Relaxed point defects in ZnAsCa2GaO3 (P4/nmm)

Each is one defect in a periodic cell, named by the atoms that it adds and removes. Nearby atoms may have rearranged, and its site needn't be the most stable one. Unless it was free, the lattice is the bulk crystal's, which may come from another functional.

As in place of one Ca atom (As17Ca31Ga16O48Zn16, charge +1), loosely relaxed in r2SCAN:
128
Lattice="7.6965 7.6965 0 -7.6965 7.6965 0 0 0 15.4923" pbc="T T T"
Zn -0.966 0.974 0.007
Zn 0.962 2.892 0.043
Zn -4.8 4.818 0.008
Zn -0.965 4.817 0.047
Zn 2.888 4.817 0.044
Zn -2.891 6.727 0.049
Zn 4.812 6.727 0.049
Zn -4.808 8.671 0.004
Zn -0.971 8.664 0
Zn 0.962 10.586 0
Zn -0.973 12.515 0.01
As -2.888 4.78 1.646
As -6.732 8.627 1.622
As 0.963 8.63 1.592
As -2.889 8.67 1.631
As 4.808 8.669 1.632
As -2.887 12.476 1.646
As 0.963 12.517 1.598
As 0.962 4.823 1.652
Ca -4.791 6.698 3.103
Ca -0.965 10.567 3.137
Ca 2.889 10.567 3.14
Ca -0.983 14.396 3.101
Ca -0.961 2.87 3.174
Ca -0.954 6.719 3.161
Ca 2.875 6.718 3.164
Ca -4.815 10.567 3.174
O -2.894 6.72 4.511
O 4.801 6.715 4.512
O 0.958 10.575 4.478
O 0.952 2.818 4.61
O -0.959 8.642 4.607
O 2.887 8.658 4.619
O -0.967 12.501 4.608
O 2.896 12.481 4.617
O 0.977 14.392 4.649
O -0.953 4.797 4.652
O 2.877 4.775 4.66
O -4.818 8.627 4.672
O 6.743 8.601 4.656
O -2.892 10.564 4.736
O -2.855 2.866 4.755
O 0.973 6.72 4.766
Ga -6.735 8.598 4.839
Ga 0.961 8.653 4.949
Ga 0.962 12.474 4.923
Ga -2.882 4.794 4.958
Ga 0.961 4.792 5.002
Ga -2.872 8.641 4.954
Ga 4.801 8.638 4.958
Ga -2.885 12.49 4.951
Ca -4.671 6.699 6.378
Ca 6.601 6.693 6.383
Ca -0.887 2.891 6.495
Ca 2.819 2.902 6.49
Ca -1.103 6.746 6.492
Ca 3.032 6.736 6.488
Ca -0.829 10.577 6.479
Ca 2.74 10.578 6.475
O 0.96 4.486 6.843
O 4.875 5.046 6.82
O -2.944 5.065 6.825
O -2.901 8.401 6.816
O 4.837 8.383 6.818
O 0.956 8.937 6.786
O 0.955 12.29 6.791
O -6.749 8.609 6.851
O -5.359 6.965 8.62
As -6.739 8.195 8.613
O -0.417 14.656 8.628
O -1.299 2.916 8.677
O -0.674 6.775 8.661
O 2.607 6.774 8.659
O -4.476 10.613 8.677
O -1.078 10.575 8.704
O 3.001 10.569 8.7
Ca 0.963 4.987 9.021
Ca 0.963 8.556 8.979
Ca -2.838 8.823 9.026
Ca 4.761 8.82 9.026
Ca 0.958 12.421 9.028
Ca -2.863 4.65 9.051
Ca -2.914 12.347 9.052
Ga -0.914 2.871 10.498
Ga 2.836 2.872 10.499
O -2.948 6.732 10.519
O 4.871 6.731 10.529
Ga -0.967 6.751 10.505
Ga 2.891 6.75 10.505
Ga -4.878 6.829 10.562
Ga 6.8 6.828 10.568
Ga -0.958 10.582 10.578
Ga 2.881 10.582 10.575
O -4.875 4.874 10.736
O -0.898 12.569 10.741
O 0.961 3.016 10.894
O -0.998 4.839 10.852
O 2.92 4.838 10.854
O -0.997 8.645 10.914
O 2.92 8.646 10.91
O 0.962 10.566 10.853
O -2.919 2.94 10.972
O 0.963 6.748 10.979
O -4.732 8.705 10.99
O 6.654 8.704 10.993
O -2.856 10.636 10.971
O -6.734 6.786 11.099
Ca 0.961 1.061 12.311
Ca -2.899 4.841 12.296
Ca 4.823 4.841 12.296
Ca 0.961 4.857 12.349
Ca 0.962 8.641 12.349
Ca 0.962 12.531 12.348
Ca -2.874 8.723 12.38
Ca 4.796 8.722 12.38
As -0.949 2.921 13.915
As 2.872 2.92 13.913
As -4.773 6.747 13.885
As -1.005 6.735 13.892
As 2.925 6.737 13.891
As 6.696 6.745 13.886
As -0.95 10.608 13.882
As 2.874 10.608 13.88
Zn -6.735 6.734 15.438
Zn 0.961 6.725 15.448
Zn -2.886 2.891 15.482
Zn 2.894 8.664 15.491
Zn -2.887 10.589 15.481

As in place of one Ca atom (As17Ca31Ga16O48Zn16, charge -1), loosely relaxed in r2SCAN:
128
Lattice="7.6965 7.6965 0 -7.6965 7.6965 0 0 0 15.4923" pbc="T T T"
Zn -0.985 4.79 0.016
Zn -0.959 8.681 0.012
Zn 6.689 8.679 0.023
Zn 0.962 10.58 0.001
Zn 2.859 12.491 0.018
Zn -6.734 6.751 0.11
Zn -4.77 8.684 0.068
Zn 2.876 8.682 0.057
Zn -0.929 12.487 0.062
Zn -2.823 6.814 0.174
Zn 4.74 6.824 0.158
As 0.941 0.988 1.617
As 0.969 4.801 1.588
As -2.944 4.858 1.646
As 4.838 4.873 1.637
As 0.946 8.663 1.629
As -2.85 8.753 1.687
As 4.803 8.751 1.691
As 0.981 12.508 1.663
Ca -0.959 2.901 3.145
Ca 2.857 2.896 3.137
Ca -0.937 10.612 3.147
Ca 2.872 6.747 3.158
Ca -4.817 6.762 3.195
Ca -0.957 6.764 3.158
Ca 6.737 6.782 3.193
Ca 2.877 10.612 3.166
O -0.957 4.835 4.448
O -4.812 8.681 4.532
O 2.866 8.674 4.483
O -2.883 10.601 4.481
O -0.963 12.541 4.503
O -2.886 2.902 4.56
O 0.937 2.89 4.585
O 2.867 4.809 4.636
O 0.962 6.748 4.607
O 4.792 6.744 4.647
O 0.967 10.604 4.606
O -6.729 6.758 4.653
O -2.888 6.762 4.655
O -0.949 8.681 4.669
O -4.809 4.83 4.754
O 6.726 8.663 4.769
Ga -2.871 4.816 4.935
Ga 0.952 4.816 4.917
Ga 4.797 4.802 4.887
Ga -2.878 8.701 4.906
Ga 0.959 8.677 4.937
Ga 4.789 8.685 4.943
Ga 0.963 0.993 5.005
Ga 0.953 12.516 4.971
Ca -0.947 3.016 6.484
Ca -0.944 6.588 6.493
Ca -4.789 6.924 6.484
Ca 2.856 6.894 6.496
Ca 2.864 10.462 6.486
Ca -4.741 10.555 6.504
Ca -1.028 10.641 6.507
Ca -1.011 14.238 6.476
O -2.762 12.364 6.741
O -2.556 4.756 6.758
O 0.747 4.828 6.772
O 1.162 8.656 6.797
O 4.482 8.723 6.776
O -2.999 8.834 6.767
O 0.692 12.488 6.81
O -6.475 8.728 6.853
O -4.209 6.581 8.56
O 6.136 6.753 8.573
O -1.092 2.792 8.685
O 2.854 3.242 8.669
O 2.789 6.579 8.725
O -0.873 6.888 8.725
O -0.794 10.402 8.707
O 2.909 10.738 8.702
Ca -2.874 4.723 8.962
Ca 1.043 4.864 9.008
Ca 4.64 4.919 8.961
Ca -2.771 8.502 8.977
Ca 0.882 8.59 9.031
Ca 4.838 8.676 8.981
Ca 0.983 12.241 8.997
Ca 0.918 1.19 9.107
O 0.963 14.4 9.781
Ga -4.867 6.73 10.3
Ga -0.909 14.424 10.321
Ga 2.879 2.904 10.512
O -4.718 8.665 10.523
Ga -0.96 2.854 10.566
Ga -0.982 6.719 10.604
Ga 2.892 6.713 10.608
Ga -0.973 10.562 10.553
Ga 2.895 10.581 10.569
O 0.945 3.003 10.699
O 2.901 8.645 10.815
O 6.667 8.607 10.752
O -0.853 12.53 10.839
O -0.999 4.801 10.858
O 0.981 10.529 10.937
O -2.869 10.629 10.861
O 4.787 10.598 10.946
O 2.798 12.562 10.931
O 2.877 4.802 11.038
O -2.888 6.731 10.967
O 0.951 6.724 10.971
O 4.797 6.678 10.964
O -0.976 8.658 10.989
Ca 0.94 4.721 12.324
Ca -2.922 4.833 12.308
Ca 4.867 8.612 12.281
Ca -2.977 8.652 12.258
Ca -2.861 12.504 12.312
Ca 0.963 8.633 12.36
Ca 0.96 12.45 12.352
As -6.745 7.735 12.848
As -0.99 2.86 13.891
As -4.743 6.735 13.944
As -1.024 6.731 13.927
As 6.668 6.702 13.931
As 2.931 6.754 13.93
As -4.804 10.534 13.893
As -0.971 10.59 13.905
As 2.884 10.566 13.902
Zn 0.953 2.86 15.402
Zn -2.889 2.94 15.488
Zn 2.899 4.792 15.48
Zn 0.956 6.731 15.488
Zn -2.902 10.639 15.487

As in place of one Ca atom (As17Ca31Ga16O48Zn16, charge -3), loosely relaxed in r2SCAN:
128
Lattice="7.6965 7.6965 0 -7.6965 7.6965 0 0 0 15.4923" pbc="T T T"
Zn -0.954 0.963 0.02
Zn 0.956 2.879 0.001
Zn -0.972 4.809 0.002
Zn 2.87 4.805 0.012
Zn -6.739 6.741 0
Zn 0.946 6.743 0.009
Zn 4.808 6.739 0.004
Zn 2.875 8.66 0.022
Zn 0.946 10.575 0.009
Zn 4.809 10.578 0.005
Zn -0.972 12.509 0
Zn 2.873 12.514 0.011
Zn -0.98 8.659 0.052
As 0.957 0.96 1.616
As -2.891 4.823 1.616
As 0.935 4.817 1.614
As 4.801 4.801 1.614
As -2.919 8.655 1.611
As 0.957 8.658 1.633
As 4.811 8.655 1.621
As 0.939 12.501 1.613
Ca 2.877 6.745 3.127
Ca 2.88 10.57 3.126
Ca -0.937 14.434 3.149
Ca -0.936 2.875 3.152
Ca 2.856 2.876 3.166
Ca -4.838 6.739 3.164
Ca -1.03 6.755 3.17
Ca -1.031 10.562 3.171
O -4.847 8.654 4.435
O -0.943 0.956 4.534
O 2.873 4.85 4.508
O 0.936 6.738 4.533
O 4.822 6.753 4.515
O -0.967 8.659 4.456
O 0.938 10.58 4.528
O 4.824 10.56 4.518
O 2.878 12.463 4.51
O 0.946 2.943 4.562
O 2.877 8.658 4.639
O 0.947 14.365 4.551
O -1.008 4.837 4.668
O -2.947 6.743 4.721
O -2.95 10.573 4.721
O -1.009 12.477 4.679
Ga -2.928 4.798 4.928
Ga 0.938 4.833 4.909
Ga 4.764 4.82 4.927
Ga 0.929 8.659 4.867
Ga 4.824 8.656 4.89
Ga 0.941 12.479 4.911
Ga -6.734 8.648 5.069
Ga -3.002 8.658 5.113
Ca -1.149 2.939 6.511
Ca 2.84 6.733 6.517
Ca 6.536 6.68 6.51
Ca -0.879 6.845 6.505
Ca -0.871 10.471 6.504
Ca 2.841 10.582 6.516
Ca 2.815 3.195 6.571
Ca -4.871 6.424 6.572
O -3.077 4.58 6.769
O 1.091 4.965 6.774
O 4.613 5.04 6.767
O -2.258 8.661 6.819
O 0.915 8.657 6.759
O 4.929 8.661 6.77
O 1.095 12.354 6.775
O -4.828 8.66 7.121
As -6.666 8.653 7.49
O -1.172 3.184 8.697
O 3.143 3.252 8.745
O -4.541 6.374 8.746
O -0.93 6.457 8.693
O 2.857 6.979 8.737
O 2.863 10.335 8.735
O -0.938 10.868 8.689
O -1.179 14.138 8.695
Ca -3.339 8.659 8.782
Ca 0.798 4.745 9.003
Ca -2.849 4.8 9.024
Ca 1.048 8.664 9.037
Ca 4.698 8.658 9.028
Ca -2.86 12.525 9.024
Ca 0.795 12.575 9.002
Ga -0.959 2.853 10.501
Ga 2.861 2.927 10.53
Ga -4.833 6.695 10.528
Ga -1.016 6.724 10.529
Ga 6.736 6.769 10.5
Ga -1.019 10.602 10.526
Ga 2.855 6.745 10.595
Ga 2.856 10.578 10.592
O -4.756 8.659 10.84
O -0.982 8.663 10.787
O 0.961 2.973 10.904
O 0.911 6.753 10.905
O 4.786 6.779 10.924
O 6.67 8.659 10.901
O 4.788 10.543 10.922
O 0.911 10.575 10.897
O 0.962 14.344 10.897
O -0.982 4.786 11.006
O 2.865 4.869 11.005
O -2.895 6.693 11.003
O 2.827 8.661 11.043
O -2.899 10.63 10.999
O -0.985 12.536 11.008
O 2.869 12.451 11.006
Ca -6.725 8.658 12.113
Ca -2.893 8.661 12.267
Ca 0.894 8.665 12.335
Ca -2.891 4.775 12.358
Ca 0.93 4.83 12.352
Ca 4.801 4.849 12.358
Ca 4.797 8.662 12.359
Ca 0.93 12.491 12.351
As -0.967 2.868 13.902
As 2.863 2.879 13.887
As -4.833 6.743 13.884
As 2.868 6.738 13.917
As -0.974 6.753 13.905
As 6.727 6.758 13.903
As -0.977 10.564 13.903
As 2.87 10.583 13.916
Zn -2.906 6.742 15.476
Zn -4.83 8.659 15.488
Zn -2.906 10.574 15.48

Ca in place of one O atom (As16Ca33Ga16O47Zn16, charge +2), loosely relaxed in r2SCAN:
128
Lattice="7.6965 7.6965 0 -7.6965 7.6965 0 0 0 15.4923" pbc="T T T"
Zn -0.957 4.793 0.004
Zn -0.965 8.659 0.004
Zn -0.956 12.524 0.005
As 0.936 0.961 1.587
As -2.882 4.801 1.597
As 0.984 4.798 1.585
As 4.816 4.819 1.597
As -2.912 8.659 1.587
As 1 8.659 1.568
As 4.877 8.658 1.606
As 0.987 12.521 1.586
Ca -0.949 6.759 3.046
Ca -0.949 10.558 3.046
Ca -0.886 2.92 3.108
Ca 2.988 6.777 3.124
Ca 2.988 10.54 3.124
Ca -0.887 14.397 3.108
Ca 2.801 2.813 3.185
Ca -4.896 6.808 3.186
O -0.933 4.893 4.473
O -2.9 6.758 4.497
O 1.027 6.773 4.461
O -0.94 8.659 4.516
O 1.026 10.545 4.46
O -2.899 10.56 4.499
O -0.934 12.424 4.472
O -2.749 2.87 4.626
O -4.765 4.787 4.594
O 2.931 4.834 4.592
O 4.946 6.751 4.627
O 2.956 8.659 4.614
O 0.929 2.924 4.719
O -4.804 8.659 4.716
O 0.928 14.394 4.717
Ga -2.868 4.842 4.817
Ga 0.98 8.659 4.811
Ga -2.868 12.475 4.818
Ga 1.03 4.883 4.851
Ga -2.854 8.659 4.854
Ga 1.03 12.434 4.852
Ga 4.839 8.659 5.128
O -0.956 0.963 5.489
Ga -6.655 8.658 5.588
Ca -0.903 3.44 6.292
Ca -0.902 13.877 6.293
Ca -4.516 6.687 6.44
Ca -0.928 10.479 6.45
Ca -4.518 10.631 6.44
Ca -0.926 6.838 6.45
Ca 2.721 6.836 6.505
Ca 2.721 10.482 6.505
O -2.765 4.998 6.715
O 0.895 5.069 6.73
O -2.735 8.656 6.748
O 0.924 8.66 6.714
O 0.893 12.248 6.729
O -2.767 12.323 6.716
O 4.432 8.66 6.991
Ca 6.558 8.659 7.827
O -0.944 3.134 8.516
O -0.94 14.186 8.516
O -0.942 6.768 8.738
O -4.629 6.863 8.698
O -4.629 10.451 8.697
O -0.942 10.548 8.738
O 2.624 6.84 8.771
O 2.624 10.48 8.772
Ca -2.78 4.922 8.988
Ca 0.887 4.955 8.987
Ca -2.773 8.659 9.013
Ca 0.822 8.66 9.01
Ca -2.782 12.397 8.989
Ca 0.886 12.366 8.987
Ca -6.176 8.657 9.114
Ca 4.105 8.662 9.186
O -0.744 0.963 10.286
Ga -0.961 2.88 10.397
Ga 6.735 6.743 10.398
Ga -4.745 6.696 10.588
Ga -0.961 6.729 10.634
Ga -4.745 10.622 10.586
Ga -0.962 10.589 10.634
Ga 2.796 6.694 10.652
Ga 2.795 10.625 10.654
O 1.002 2.937 10.783
O 3.001 4.82 10.844
O 4.805 6.912 10.78
O 4.804 10.408 10.782
O 1.001 14.382 10.783
O -4.697 4.802 10.851
O -1.043 4.756 10.855
O -0.898 8.659 10.913
O -1.045 12.563 10.853
O 0.913 6.61 11.019
O -2.852 6.764 10.954
O -4.799 8.658 10.955
O 2.713 8.66 11.008
O -2.852 10.553 10.956
O 0.911 10.709 11.018
Ca 0.962 0.963 12.288
Ca 0.923 4.732 12.373
Ca -2.859 4.764 12.359
Ca 4.837 4.858 12.358
Ca -2.882 8.659 12.399
Ca 0.909 8.659 12.449
Ca 4.731 8.66 12.392
Ca 0.922 12.586 12.373
As -0.97 2.859 13.826
As 6.727 6.761 13.825
As 2.887 2.888 13.856
As -4.812 6.734 13.856
As -0.971 6.713 13.895
As 2.894 6.722 13.87
As -0.971 10.605 13.894
As 2.893 10.596 13.87
Zn 0.96 2.879 15.441
Zn -6.736 6.741 15.441
Zn -0.95 0.962 15.452
Zn -2.875 2.884 15.477
Zn -4.8 4.82 15.486
Zn 2.896 4.801 15.487
Zn -2.896 6.733 15.484
Zn 0.968 6.729 15.472
Zn 4.822 6.736 15.477
Zn -4.821 8.659 15.48
Zn 2.914 8.658 15.483
Zn -2.895 10.584 15.485
Zn 0.969 10.589 15.473

Ca in place of one O atom (As16Ca33Ga16O47Zn16, charge +4), loosely relaxed in r2SCAN:
128
Lattice="7.6965 7.6965 0 -7.6965 7.6965 0 0 0 15.4923" pbc="T T T"
Zn 4.831 10.554 0.035
Zn 0.965 14.424 0.047
Zn 0.968 2.868 0.061
Zn -4.812 8.643 0.052
Zn 6.742 8.647 0.06
As 0.972 8.643 1.51
As 0.951 12.433 1.545
As -2.876 4.802 1.598
As 0.973 4.827 1.576
As -2.891 8.618 1.607
As -2.892 12.48 1.585
As 4.859 8.639 1.664
As 0.968 0.974 1.792
Ca -4.861 6.592 2.917
Ca 2.884 3.039 3.012
Ca -0.909 6.694 2.991
Ca -0.959 10.504 3.021
Ca -0.982 14.304 2.97
Ca 2.929 6.722 3.052
Ca 2.892 10.531 3.062
Ca -0.998 2.994 3.197
O -0.853 8.54 4.438
O -0.988 12.405 4.438
O 1.012 6.687 4.458
O 2.885 8.587 4.463
O -3.033 10.364 4.475
O 2.841 12.49 4.472
O 0.91 14.445 4.481
O 1.015 2.964 4.564
O 2.993 4.841 4.637
O -1.081 4.932 4.637
O -3.25 6.889 4.6
O 0.961 10.54 4.576
O 4.76 10.562 4.551
O 4.979 6.775 4.666
Ga 0.859 0.945 4.781
Ga 1.012 8.608 4.82
Ga 0.939 12.462 4.787
Ga -2.982 4.895 4.852
Ga 0.999 4.864 4.889
Ga -2.632 8.592 4.929
Ga -2.838 12.525 4.877
Ga 4.753 8.642 4.964
O -0.925 1.125 5.326
O -5.736 8.69 6.302
Ca -0.951 14.197 6.435
Ca -4.896 6.524 6.475
Ca -0.781 6.768 6.513
Ca 2.81 6.848 6.49
Ca 2.667 10.53 6.476
Ca -0.76 10.576 6.512
Ca -1.873 2.919 6.605
Ca -4.062 10.478 6.558
O 1.011 8.603 6.722
O 0.893 12.521 6.682
O -3.109 4.82 6.756
O 0.934 5.059 6.776
O -2.533 8.785 6.793
O 4.395 8.817 6.826
O -2.617 12.323 6.752
Ca 0.892 2.824 7.039
O -0.74 2.571 8.538
O 2.577 2.972 8.565
O -4.927 6.582 8.739
O 3.007 6.634 8.724
O -0.856 6.864 8.721
O -0.723 10.531 8.717
O 2.732 10.761 8.701
O -0.944 14.442 8.692
Ca 0.932 8.73 9.034
Ca 0.972 12.434 9.001
Ca -3.162 4.883 9.059
Ca 4.88 4.91 9.051
Ca 1.092 5.118 9.09
Ca -2.667 8.547 9.08
Ca 4.824 8.512 9.063
Ca -6.68 8.421 9.236
Ga -0.89 2.852 10.421
Ga 2.85 2.879 10.442
Ga -4.808 6.695 10.627
Ga -0.92 6.71 10.591
Ga 2.931 6.738 10.62
Ga -0.921 10.576 10.576
Ga 2.888 10.576 10.559
Ga -0.938 14.401 10.601
O -2.821 2.948 10.687
O -2.902 10.622 10.659
O -0.816 4.771 10.758
O -2.856 6.649 10.827
O -4.73 8.635 10.768
O 2.999 8.667 10.83
O 0.978 2.748 10.937
O 2.836 4.78 10.89
O 4.843 6.658 10.915
O 1.012 6.795 10.892
O 6.708 8.63 10.886
O -1.008 8.655 10.929
O -0.914 12.488 10.891
O -6.728 6.772 10.969
O 0.992 10.523 10.99
O 2.887 12.489 10.991
Ca -2.817 4.753 12.317
Ca -2.903 8.651 12.328
Ca 4.861 8.668 12.345
Ca -2.899 12.45 12.335
Ca 0.952 0.964 12.444
Ca 0.982 4.742 12.357
Ca 0.983 8.648 12.38
Ca 0.977 12.477 12.396
As -0.967 6.698 13.817
As 2.931 6.726 13.845
As -1 10.559 13.835
As -0.942 2.852 13.94
As -4.822 6.743 13.908
As -4.816 10.536 13.916
As 2.963 10.552 13.865
As -0.941 14.434 13.932
Zn 2.898 4.807 15.444
Zn -2.872 6.722 15.441
Zn 0.974 6.722 15.39
Zn -0.976 8.633 15.434
Zn 0.977 10.545 15.367
Zn -0.98 12.463 15.447
Zn -0.961 4.81 15.473
Zn 4.816 6.731 15.486
Zn 2.933 8.634 15.486
Zn -2.885 10.545 15.484
Zn 2.909 12.475 15.452

Ca in place of one As atom (As15Ca33Ga16O48Zn16, charge +1), loosely relaxed in r2SCAN:
128
Lattice="7.6965 7.6965 0 -7.6965 7.6965 0 0 0 15.4923" pbc="T T T"
Zn 4.811 6.834 0.009
Zn -1.066 8.659 0.041
Zn 2.776 8.659 0.013
Zn 4.811 10.483 0.006
Zn -0.811 0.964 0.548
As 1.009 4.613 1.559
As -2.847 4.794 1.56
As -3.12 8.662 1.575
As 0.838 8.656 1.625
As -2.851 12.517 1.561
As 1.008 12.705 1.559
As 4.595 8.662 1.702
Ca -6.163 8.659 2.321
Ca -1.148 2.853 3.097
Ca 6.549 6.768 3.096
Ca -4.495 6.514 3.228
Ca -0.939 6.636 3.155
Ca 2.787 6.738 3.167
Ca 2.786 10.579 3.166
Ca -0.939 10.68 3.155
Ca -4.494 10.803 3.228
O 1.018 2.607 4.08
O -6.679 7.012 4.08
O -4.63 8.659 4.424
O -0.986 8.658 4.418
O -0.947 4.614 4.602
O 4.703 6.79 4.564
O 2.738 8.658 4.622
O 4.702 10.526 4.564
O -0.946 12.702 4.601
O -4.826 4.825 4.673
O 2.871 4.795 4.674
O 0.876 6.638 4.723
O 0.876 10.677 4.723
O -2.762 6.627 4.755
O -2.762 10.689 4.757
Ga 0.948 4.688 4.911
Ga -2.83 8.658 4.927
Ga 0.884 8.658 4.936
Ga 0.947 12.628 4.909
Ga 0.944 0.962 5.045
Ga -2.861 4.723 5.019
Ga 4.836 4.897 5.019
Ga 4.728 8.658 5.014
O 6.689 8.66 5.042
Ca -0.962 6.845 6.51
Ca 2.921 6.752 6.506
Ca -0.961 10.47 6.51
Ca 2.919 10.564 6.505
Ca -1.05 2.941 6.556
Ca 6.648 6.679 6.555
Ca -4.784 6.763 6.564
Ca -4.783 10.551 6.565
O 0.959 4.289 6.723
O 0.958 13.026 6.722
O -6.296 8.658 6.806
O -2.716 8.657 6.8
O 0.658 8.659 6.79
O -2.907 4.528 6.856
O 4.791 5.095 6.856
O 4.451 8.659 6.865
O -0.911 2.628 8.719
O -0.92 6.376 8.663
O -4.585 6.726 8.746
O 2.515 6.662 8.67
O 6.785 6.995 8.719
O -4.585 10.592 8.747
O 2.515 10.656 8.67
O -0.919 10.941 8.663
Ca 0.925 0.964 9.037
Ca 0.955 4.773 8.96
Ca 1.032 8.66 9.002
Ca 0.957 12.547 8.96
Ca -2.886 4.898 9.066
Ca -2.98 8.66 9.07
Ca 4.94 8.66 9.064
Ca -2.884 12.421 9.066
Ga -0.924 6.691 10.509
Ga 2.817 6.717 10.514
Ga -0.924 10.628 10.508
Ga 2.817 10.602 10.514
Ga -0.957 2.844 10.578
Ga -4.768 6.729 10.622
Ga 6.741 6.779 10.577
O -0.935 8.659 10.58
Ga -4.767 10.59 10.622
O 4.75 6.772 10.745
O 4.75 10.546 10.747
O 1.002 2.833 10.826
O -6.694 6.789 10.828
O 2.803 8.659 10.817
O -0.958 4.711 10.929
O -4.803 4.807 10.899
O 2.894 4.816 10.899
O -2.796 6.705 10.921
O -4.717 8.659 10.896
O -2.796 10.614 10.923
O -0.957 12.608 10.928
O 0.914 6.7 11.025
O 6.708 8.66 11.045
O 0.914 10.618 11.024
Ca -2.859 4.754 12.333
Ca 4.838 4.869 12.333
Ca -2.827 8.659 12.326
Ca 0.943 8.659 12.34
Ca 4.743 8.658 12.33
Ca 0.951 4.763 12.352
Ca -6.706 8.659 12.363
Ca 0.95 12.556 12.351
As 2.953 2.958 13.731
As -4.744 6.665 13.732
As -0.992 2.796 13.921
As -0.962 6.747 13.903
As 2.879 6.748 13.903
As 6.705 6.827 13.921
As -0.963 10.57 13.903
As 2.88 10.568 13.902
Zn -4.9 8.659 15.214
Zn 0.987 2.671 15.356
Zn -0.93 4.749 15.435
Zn -4.792 4.827 15.437
Zn 2.904 4.793 15.437
Zn -2.912 6.734 15.435
Zn -6.71 6.951 15.357
Zn -2.911 10.585 15.432
Zn -0.931 12.568 15.435
Zn 0.94 6.681 15.487
Zn 0.94 10.636 15.488

Ca in place of one As atom (As15Ca33Ga16O48Zn16, charge +3), loosely relaxed in r2SCAN:
128
Lattice="7.6965 7.6965 0 -7.6965 7.6965 0 0 0 15.4923" pbc="T T T"
Zn -4.8 4.831 0
Zn -2.914 6.745 0
Zn 0.957 6.668 -0.001
Zn -0.981 8.66 0.002
Zn 0.959 10.66 -0.001
As 0.961 4.603 1.574
As -2.874 4.802 1.599
As -3.232 8.65 1.591
As 0.947 8.673 1.622
As 5.059 8.653 1.563
As -2.884 12.497 1.593
As 0.962 12.745 1.558
Ca -6.659 8.567 2.161
Ca -0.929 6.678 3.145
Ca 2.814 6.689 3.138
Ca -1.169 2.931 3.204
Ca -4.519 6.608 3.248
Ca 6.491 6.638 3.2
Ca 2.842 10.632 3.159
Ca -4.56 10.69 3.236
Ca -0.937 10.663 3.168
O 1.006 2.418 3.828
O -6.698 7.02 3.944
O -0.948 8.676 4.407
O 2.826 8.668 4.514
O -4.838 4.875 4.62
O 4.641 6.693 4.554
O 4.696 10.589 4.648
O -0.91 4.628 4.692
O 2.818 4.695 4.682
O -2.713 6.655 4.702
O 0.924 6.696 4.684
O 6.622 8.608 4.694
O -2.772 10.648 4.747
O 0.935 10.653 4.696
O -0.932 12.639 4.673
O -4.664 8.602 4.87
Ga 4.739 8.632 4.948
Ga 0.943 8.674 4.909
Ga 0.966 12.575 4.937
Ga -2.859 4.768 5.044
Ga 0.953 4.82 4.991
Ga -6.727 8.609 4.964
Ga -2.787 8.65 5.025
Ga 4.805 4.837 5.056
Ca 2.977 6.78 6.541
Ca -0.913 6.868 6.545
Ca -0.916 10.455 6.525
Ca 2.954 10.544 6.512
Ca -0.948 2.801 6.579
Ca 2.826 2.838 6.564
Ca -4.678 6.635 6.578
Ca 6.621 6.738 6.591
O 1.008 13.024 6.727
O 0.884 1.175 6.765
O 0.962 4.345 6.77
O 4.627 8.576 6.813
O 0.818 8.67 6.768
O -3.081 4.749 6.867
O 4.777 5.097 6.87
O -2.5 8.629 6.863
O -1.198 2.824 8.743
O -0.868 6.419 8.685
O 2.596 6.713 8.701
O -4.804 7.017 8.716
O 2.795 10.408 8.693
O -4.556 10.544 8.713
O -0.857 10.901 8.674
O -0.83 14.536 8.75
Ca 0.958 4.832 9
Ca -6.738 8.573 9.024
Ca 1.071 8.648 9.009
Ca 0.864 12.654 8.976
Ca -2.757 4.752 9.066
Ca -2.975 8.68 9.062
Ca 4.781 8.746 9.062
Ca -2.849 12.424 9.059
Ga -0.933 6.706 10.523
Ga -0.906 10.62 10.517
Ga 2.838 10.592 10.544
Ga -0.982 2.858 10.596
Ga 2.841 6.718 10.55
Ga -4.785 6.771 10.565
Ga 6.722 6.773 10.608
Ga -4.777 10.579 10.566
O 0.971 2.849 10.73
O -0.927 8.661 10.68
O -4.822 4.84 10.752
O 4.769 6.735 10.781
O -0.983 4.755 10.949
O 2.884 4.792 10.894
O -2.843 6.736 10.87
O -6.703 6.803 10.901
O 2.832 8.629 10.911
O -2.801 10.609 10.908
O 4.732 10.57 10.925
O -0.931 12.567 10.934
O 0.927 6.695 11.017
O -4.739 8.697 10.987
O 6.694 8.67 10.995
O 0.959 10.595 11.002
Ca 0.984 0.985 12.313
Ca -2.905 4.802 12.304
Ca 0.951 4.78 12.322
Ca 4.823 4.823 12.304
Ca 0.946 8.646 12.344
Ca -2.815 8.675 12.308
Ca 4.74 8.656 12.335
Ca 0.976 12.547 12.308
As -0.999 2.93 13.787
As 2.92 2.95 13.778
As -4.754 6.678 13.774
As 6.676 6.698 13.779
As -0.986 6.746 13.931
As 2.89 6.73 13.922
As -0.974 10.576 13.928
As 2.882 10.593 13.922
Zn -0.845 0.963 15.235
Zn -6.737 6.806 15.208
Zn -4.923 8.661 15.179
Zn 0.958 2.801 15.269
Zn -2.867 2.874 15.464
Zn -0.962 4.79 15.477
Zn 2.886 4.792 15.488
Zn 4.826 6.738 15.477
Zn 2.891 8.659 15.49
Zn -2.916 10.564 15.48
Zn -0.968 12.529 15.475
